Relaxed structures from a DFT study of La on Zr's site in ZrO2 (P21/c)

They can include metastable forms, forms that only their symmetry keeps from distorting, and reference structures, such as a clean host or a free molecule. Many lattices were held, and may come from another functional. Learned potentials proposed many of the starting structures, and made any amorphous part.

A supercell with the defect (1 La, 96 O and 47 Zr atoms, charge +1, net moment 2 μB), relaxed in HSE06:
144
Lattice="-4.2917 -10.4497 -5.2508 4.2917 -10.4497 5.2508 -11.1685 5.2249 5.2802" pbc="T T T"
Zr -3.403 -10.225 -3.736
O -4.97 -9.093 -2.738
O -4.504 -11.785 -2.502
O -4.497 -6.56 -2.506
O -2.615 -14.777 -1.829
O -7.791 -9.566 -1.78
O -2.643 -9.527 -1.849
O -2.652 -4.378 -1.772
Zr -6.055 -10.654 -1.521
Zr -6.056 -5.446 -1.511
Zr -3.815 -13.277 -1.103
Zr -8.979 -8.054 -1.076
Zr -3.834 -8.039 -1.093
O -2.1 -17.381 -0.79
O -7.223 -12.192 -0.815
O -2.105 -12.174 -0.802
O -7.26 -6.958 -0.752
O -2.105 -6.954 -0.79
O -12.416 -6.929 -0.767
O -0.25 -19.634 -0.125
O -0.278 -14.453 -0.05
O -5.381 -14.408 -0.12
O -10.514 -9.195 -0.134
O -5.393 -9.168 -0.098
O -0.245 -9.138 -0.135
O -10.551 -3.955 -0.111
O -5.385 -3.955 -0.107
O -0.238 -3.959 -0.099
O -4.909 -11.707 0.117
O -10.074 -6.493 0.106
O -4.926 -6.489 0.12
O -3.075 -13.938 0.816
O -3.055 -8.725 0.799
O -13.35 -3.497 0.777
O -8.197 -3.507 0.821
O -3.064 -3.476 0.822
O -8.251 -8.708 0.946
Zr -1.348 -18.052 1.105
Zr -6.453 -12.852 1.096
Zr -1.339 -12.85 1.104
Zr -11.656 -7.612 1.109
Zr -6.5 -7.612 1.123
Zr -1.332 -7.622 1.097
Zr -6.478 -2.374 1.088
Zr -1.341 -2.386 1.114
Zr -11.655 -2.384 1.152
Zr -4.242 -15.458 1.529
Zr 0.897 -15.449 1.539
Zr -9.394 -10.325 1.507
Zr -4.22 -10.23 1.517
Zr 0.89 -10.214 1.538
Zr -9.443 -4.997 1.518
Zr -4.212 -5.01 1.512
Zr 0.899 -5.007 1.538
Zr -4.242 0.23 1.536
O -7.597 -11.323 1.782
O -2.525 -11.328 1.83
O -2.515 -6.104 1.822
O -7.675 -0.891 1.833
O -2.526 -0.864 1.826
O -2.538 -16.568 1.85
O -12.925 -6.141 1.854
O -7.734 -6.133 1.879
O -10.963 -9.167 2.44
O -5.808 -14.346 2.515
O -0.668 -14.327 2.538
O -5.828 -9.114 2.542
O -0.667 -9.103 2.51
O -5.795 -3.86 2.497
O -0.662 -3.876 2.518
O -10.975 -3.824 2.522
O -5.809 1.344 2.507
O -10.624 -6.429 2.639
O -10.535 -11.834 2.734
O -5.289 -11.83 2.747
O -5.345 -6.553 2.733
O -5.368 -17.03 2.754
O -0.204 -11.795 2.758
O -0.204 -6.566 2.752
O -10.502 -1.327 2.772
O -5.346 -1.341 2.752
O -3.486 -14.809 3.443
O -8.625 -14.732 3.426
O -3.497 -9.567 3.432
O 1.658 -9.557 3.437
O -3.497 -4.351 3.434
O -8.609 0.899 3.437
O -8.673 -4.385 3.466
O -8.695 -10.015 3.617
Zr -6.86 -5.291 3.637
Zr -6.918 -15.897 3.732
Zr -6.759 -10.694 3.731
Zr -1.762 -10.666 3.729
Zr -12.135 -5.416 3.743
Zr -1.769 -5.445 3.733
Zr -6.911 -0.217 3.73
Zr -12.067 -10.651 3.751
Zr -12.089 -0.226 3.776
La -9.716 -7.957 4.131
Zr -9.908 -13.295 4.166
Zr -4.651 -13.316 4.17
Zr 0.471 -13.287 4.156
Zr -4.671 -8.067 4.163
Zr 0.477 -8.046 4.162
Zr -9.848 -2.818 4.177
Zr -4.636 -2.814 4.156
Zr -9.821 2.38 4.213
O 2.194 -12.191 4.443
O -8.154 -12.099 4.397
O -2.955 -12.174 4.459
O -2.976 -6.943 4.462
O -8.106 -1.736 4.462
O -7.618 -6.979 4.552
O -1.095 -9.171 5.133
O -6.218 -3.957 5.146
O -6.207 -9.233 5.186
O -5.795 -11.763 5.379
O -10.924 -11.743 5.39
O -0.63 -11.704 5.376
O -5.751 -6.542 5.426
O -0.642 -6.49 5.378
O -11.016 -6.401 5.426
O -10.938 -1.265 5.397
O -5.778 -1.287 5.376
O -10.958 3.958 5.405
O -3.91 -8.727 6.062
O 1.228 -8.71 6.063
O -9.081 -3.504 6.07
O -3.902 -3.488 6.06
O -9.066 1.709 6.07
O -9.003 -8.723 6.253
Zr -2.202 -7.622 6.361
Zr -7.388 -2.394 6.366
Zr -7.318 -7.664 6.544
Zr -5.086 -10.245 6.812
Zr -5.086 -4.949 6.825
O -8.547 -11.356 7.113
O -8.545 -6.111 7.097
O -3.419 -6.117 7.098
O -8.568 -0.906 7.104
O -6.641 -9.133 7.845
O -6.691 -3.895 7.783
O -6.212 -6.572 8.061
Zr -7.811 -5.454 9.013
